Relaxed surfaces of ZnReO3F3 (Pmn21)

Miller indices refer to the conventional cell with roughly a = 5.5 Å, b = 7.7 Å, c = 5.4 Å. A slab's termination, or an adsorbate's site, needn't be the most stable one. Unless it was free, the lattice is the bulk crystal's, which may come from another functional.

A (010) slab (12 F, 12 O, 4 Re and 4 Zn atoms), relaxed in r2SCAN+rVV10:
32
Lattice="5.4524 0 0 0 5.478 0 0 0 29.8065" pbc="T T F"
O 2.545 2.739 7.23
Re 3.014 2.739 8.847
O 4.122 1.405 8.898
O 4.122 4.073 8.898
F 1.466 1.426 9.214
F 1.466 4.052 9.214
Zn 0.069 0 9.297
F 2.881 2.739 10.872
F 5.221 0 11.211
O 1.272 1.324 12.914
Zn 2.738 2.739 12.858
O 1.272 4.154 12.914
F 4.102 1.266 13.032
F 4.102 4.212 13.032
Re 0.204 0 13.168
O 0.029 0 14.876
O 2.755 2.739 14.93
Re 2.93 2.739 16.639
F 1.376 1.473 16.774
F 1.376 4.005 16.774
Zn 0.012 0 16.949
O 3.998 1.415 16.892
O 3.998 4.063 16.892
F 2.495 2.739 18.596
F 0.155 0 18.934
Zn 2.796 2.739 20.51
F 4.192 1.313 20.593
F 4.192 4.165 20.593
O 1.396 1.334 20.908
O 1.396 4.144 20.908
Re 0.288 0 20.959
O 5.271 0 22.576

A (010) slab (12 F, 12 O, 4 Re and 4 Zn atoms), relaxed in r2SCAN+rVV10:
32
Lattice="5.4524 0 0 0 5.478 0 0 0 29.7182" pbc="T T F"
F 5.086 0 7.386
O 1.416 1.327 8.824
O 1.416 4.151 8.824
Re 0.349 0 9.116
F 4.208 1.337 9.265
Zn 2.821 2.739 9.258
F 4.208 4.141 9.265
O 0.276 0 10.853
O 2.465 2.739 11.175
Re 2.906 2.739 12.848
Zn 0.024 0 12.864
O 4.002 1.417 12.901
O 4.002 4.061 12.901
F 1.374 1.458 13.127
F 1.374 4.02 13.127
F 2.695 2.739 14.796
F 5.422 0 14.922
F 4.1 1.281 16.591
F 4.1 4.197 16.591
O 1.276 1.322 16.817
O 1.276 4.156 16.817
Re 0.179 0 16.87
Zn 2.75 2.739 16.854
O 5.192 0 18.543
O 3.003 2.739 18.865
Zn 0.095 0 20.46
F 1.482 1.402 20.454
F 1.482 4.076 20.454
Re 3.075 2.739 20.602
O 4.143 1.412 20.894
O 4.143 4.066 20.894
F 2.36 2.739 22.333

A (010) slab (18 F, 18 O, 6 Re and 6 Zn atoms), relaxed in r2SCAN+rVV10 with the first 18 atoms held:
48
Lattice="5.4524 0 0 0 5.478 0 0 0 37.4289" pbc="T T F"
F 2.66 2.739 14.748
F 5.386 0 14.971
F 4.14 1.271 16.748
Zn 2.775 2.739 16.747
F 4.14 4.207 16.748
O 1.317 1.323 16.758
O 1.317 4.155 16.758
Re 0.241 0 16.94
O 5.449 0 18.647
O 2.723 2.739 18.782
Re 2.967 2.739 20.489
Zn 0.049 0 20.682
O 4.043 1.416 20.671
F 1.414 1.468 20.681
F 1.414 4.01 20.681
O 4.043 4.062 20.671
F 2.66 2.739 22.458
F 5.386 0 22.681
F 5.036 0 7.383
O 1.372 1.326 8.812
O 1.372 4.151 8.812
Re 0.306 0 9.114
Zn 2.78 2.739 9.212
F 4.166 1.338 9.26
F 4.166 4.14 9.26
O 0.237 0 10.85
O 2.415 2.739 11.129
Re 2.864 2.739 12.795
Zn 5.434 0 12.907
O 3.96 1.417 12.858
O 3.96 4.061 12.858
F 1.336 1.461 13.098
F 1.336 4.017 13.098
F 4.062 1.278 24.331
F 4.062 4.2 24.331
Zn 2.708 2.739 24.522
Re 0.137 0 24.634
O 1.234 1.322 24.571
O 1.234 4.156 24.571
O 5.141 0 26.3
O 2.963 2.739 26.579
Zn 0.054 0 28.217
F 1.439 1.401 28.169
F 1.439 4.077 28.169
Re 3.033 2.739 28.315
O 4.098 1.412 28.617
O 4.098 4.065 28.617
F 2.31 2.739 30.046
